Relaxed crystal structures

ZrTiCu2 (P3m1), relaxed in r2SCAN:
{"group": "P3m1", "cell": {"a": 5.103, "c": 8.317}, "sites": [["Ti", "1a", 0, 0, 0], ["Ti", "1a", 0, 0, 0.5023], ["Ti", "1b", "1/3", "2/3", 0.0603], ["Zr", "1b", "1/3", "2/3", 0.4228], ["Zr", "1c", "2/3", "1/3", 0.5651], ["Zr", "1c", "2/3", "1/3", 0.9393], ["Cu", "3d", 0.8288, 0.1712, 0.2476], ["Cu", "3d", 0.1721, 0.8279, 0.7519]]}

SrCaCu2 (Amm2), relaxed in r2SCAN:
{"group": "Amm2", "cell": {"a": 4.297, "b": 4.297, "c": 11.254}, "sites": [["Ca", "2a", 0, 0, 0.13], ["Sr", "2b", 0.5, 0, 0.8502], ["Cu", "2a", 0, 0, 0.447], ["Cu", "2b", 0.5, 0, 0.5539]]}

ZrTiCu2 (P4mm), relaxed in r2SCAN:
{"group": "P4mm", "cell": {"a": 3.195, "c": 6.157}, "sites": [["Cu", "1a", 0, 0, 0], ["Ti", "1b", 0.5, 0.5, 0.2244], ["Zr", "1a", 0, 0, 0.5325], ["Cu", "1b", 0.5, 0.5, 0.7991]]}

Cu2TiSn (Fm-3m), relaxed in r2SCAN:
{"group": "Fm-3m", "cell": {"a": 6.22}, "sites": [["Ti", "4a", 0, 0, 0], ["Sn", "4b", 0.5, 0.5, 0.5], ["Cu", "8c", 0.25, 0.25, 0.25]]}

ZrTiCu2 (Fm-3m), relaxed in r2SCAN:
{"group": "Fm-3m", "cell": {"a": 6.344}, "sites": [["Ti", "4a", 0, 0, 0], ["Zr", "4b", 0.5, 0.5, 0.5], ["Cu", "8c", 0.25, 0.25, 0.25]]}

LaMgCu2 (Fm-3m), relaxed in r2SCAN:
{"group": "Fm-3m", "cell": {"a": 6.876}, "sites": [["La", "4a", 0, 0, 0], ["Mg", "4b", 0.5, 0.5, 0.5], ["Cu", "8c", 0.25, 0.25, 0.25]]}

LaMgCu2 (R-3m), relaxed in r2SCAN:
{"group": "R-3m", "cell": {"a": 4.547, "c": 42.013}, "sites": [["La", "3a", 0, 0, 0], ["La", "6c", 0, 0, 0.2222], ["Mg", "3b", 0, 0, 0.5], ["Mg", "6c", 0, 0, 0.3886], ["Cu", "6c", 0, 0, 0.0686], ["Cu", "6c", 0, 0, 0.2905], ["Cu", "6c", 0, 0, 0.1535]]}
